Relaxed surfaces of Si2LiCu3ZnS7 (Cc)

Miller indices refer to the conventional cell with roughly a = 6.4 Å, b = 26.3 Å, c = 6.3 Å, beta = 107.7°. A slab's termination, or an adsorbate's site, needn't be the most stable one. Unless it was free, the lattice is the bulk crystal's, which may come from another functional.

A (010) slab with H added as an adsorbate (6 Cu, 1 H, 2 Li, 14 S, 4 Si and 2 Zn atoms, net moment 1 μB), relaxed in r2SCAN with the first 14 atoms held:
29
Lattice="6.2972 0 0 -1.8008 6.0541 0 0 0 25.7106" pbc="T T F"
S 3.412 2.202 5.541
S -0.93 5.173 5.813
Cu 2.829 0.169 6.358
Si 4.968 3.215 6.483
S 0.244 2.384 7.587
Cu 2.684 3.013 7.565
Zn 0.05 0.085 7.844
S 2.378 5.3 7.895
S 3.261 2.133 9.624
Si 3.227 0.007 9.713
S -0.62 5.412 9.731
Li -0.794 3.006 9.834
S 2.436 5.287 11.38
Cu 2.326 3.014 11.531
Cu -1.732 6.036 11.679
S 0.2 2.257 11.829
S 3.449 2.376 13.473
Si -0.815 3.039 13.526
S -0.768 5.166 13.544
Li 1.469 6.028 13.462
S 0.146 2.236 15.301
Zn 2.373 2.998 15.473
S 2.459 5.321 15.524
Cu -1.607 5.979 15.518
Cu 5.206 3.229 16.916
Si 1.462 6.021 17.284
S 3.288 2.121 17.412
S -0.561 5.33 17.412
H 2.212 5.534 18.46

A (010) slab (6 Cu, 2 Li, 14 S, 4 Si and 2 Zn atoms), relaxed in r2SCAN with the first 14 atoms held:
28
Lattice="6.2972 0 0 -1.8008 6.0541 0 0 0 25.7106" pbc="T T F"
S 3.412 2.202 5.541
S -0.93 5.173 5.813
Cu 2.829 0.169 6.358
Si 4.968 3.215 6.483
S 0.244 2.384 7.587
Cu 2.684 3.013 7.565
Zn 0.05 0.085 7.844
S 2.378 5.3 7.895
S 3.261 2.133 9.624
Si 3.227 0.007 9.713
S -0.62 5.412 9.731
Li -0.794 3.006 9.834
S 2.436 5.287 11.38
Cu 2.326 3.014 11.531
Cu -1.721 6.04 11.682
S 0.187 2.26 11.835
Li 1.46 6.036 13.379
S 3.429 2.387 13.481
Si -0.823 3.035 13.502
S -0.781 5.16 13.587
S 0.13 2.271 15.319
Zn 2.296 3.11 15.369
S 2.497 5.408 15.627
Cu -1.365 6.033 15.65
Si 2.722 0.187 16.729
Cu 5.081 3.199 16.855
S 3.118 2.147 17.394
S -0.633 5.225 17.674

A (010) slab (6 Cu, 2 Li, 14 S, 4 Si and 2 Zn atoms), relaxed in HSE06+D4 with the first 14 atoms held:
28
Lattice="6.2972 0 0 -1.8008 6.0541 0 0 0 25.7106" pbc="T T F"
S 3.412 2.202 5.541
S -0.93 5.173 5.813
Cu 2.829 0.169 6.358
Si 4.968 3.215 6.483
S 0.244 2.384 7.587
Cu 2.684 3.013 7.565
Zn 0.05 0.085 7.844
S 2.378 5.3 7.895
S 3.261 2.133 9.624
Si 3.227 0.007 9.713
S -0.62 5.412 9.731
Li -0.794 3.006 9.834
S 2.436 5.287 11.38
Cu 2.326 3.014 11.531
Cu -1.726 6.049 11.675
S 0.174 2.273 11.801
Li 3.214 0.011 13.304
S 3.454 2.378 13.468
Si -0.813 3.051 13.463
S -0.762 5.156 13.562
S 0.132 2.28 15.259
Zn 2.278 3.115 15.298
S 2.458 5.425 15.548
Cu -1.534 6.036 15.532
Si 2.823 0.228 16.766
Cu 5.14 3.28 16.799
S 3.159 2.194 17.353
S -0.614 5.356 17.584

A (010) slab with H added as an adsorbate (6 Cu, 1 H, 2 Li, 14 S, 4 Si and 2 Zn atoms, net moment 1 μB), relaxed in HSE06+D4 with the first 14 atoms held:
29
Lattice="6.2972 0 0 -1.8008 6.0541 0 0 0 25.7106" pbc="T T F"
S 3.412 2.202 5.541
S -0.93 5.173 5.813
Cu 2.829 0.169 6.358
Si 4.968 3.215 6.483
S 0.244 2.384 7.587
Cu 2.684 3.013 7.565
Zn 0.05 0.085 7.844
S 2.378 5.3 7.895
S 3.261 2.133 9.624
Si 3.227 0.007 9.713
S -0.62 5.412 9.731
Li -0.794 3.006 9.834
S 2.436 5.287 11.38
Cu 2.326 3.014 11.531
Cu -1.736 6.053 11.66
S 0.187 2.273 11.804
S 3.468 2.353 13.447
Li 1.467 6.031 13.396
Si -0.819 3.045 13.479
S -0.74 5.16 13.506
S 0.149 2.244 15.246
Zn 2.375 2.996 15.399
S 2.462 5.316 15.435
Cu -1.59 5.994 15.444
Cu 5.211 3.191 16.893
Si 1.485 5.998 17.194
S 3.271 2.086 17.349
S -0.535 5.304 17.324
H 2.236 5.502 18.367
